Relaxed point defects in Tm2Pt (Pnma)

Each is one defect in a periodic cell, named by the atoms that it adds and removes. Nearby atoms may have rearranged, and its site needn't be the most stable one. Unless it was free, the lattice is the bulk crystal's, which may come from another functional.

One interstitial H atom (HPt8Tm16), relaxed in r2SCAN with the lattice free:
25
Lattice="6.989 4.6904 -0.0294 -13.9781 0 0.0588 -7.0249 -9.3807 8.6575" pbc="T T T"
Tm -4.431 3.536 0.691
Tm 2.548 3.536 0.652
Pt -1.643 3.536 0.83
Pt 5.347 3.536 0.79
Tm 0.125 1.188 1.449
Tm -6.864 1.193 1.478
Tm 3.613 1.23 2.822
Tm -3.376 1.151 2.851
Pt -12.122 -1.155 3.392
Pt -5.16 -1.155 3.516
Tm -0.947 -1.155 3.625
Tm -7.972 -1.155 3.662
Tm -5.948 -3.485 5.029
Tm -12.937 -3.515 5.059
Pt -8.78 -3.494 5.144
Pt -1.791 -3.506 5.114
H 1.015 -1.155 5.22
Tm -17.557 -5.845 5.792
Tm -10.507 -5.845 5.767
Tm -14.032 -5.845 7.238
Tm -7.052 -5.845 7.234
Pt -19.27 -8.187 7.906
Pt -12.281 -8.193 7.877
Tm -16.455 -8.187 7.984
Tm -9.466 -8.194 7.955
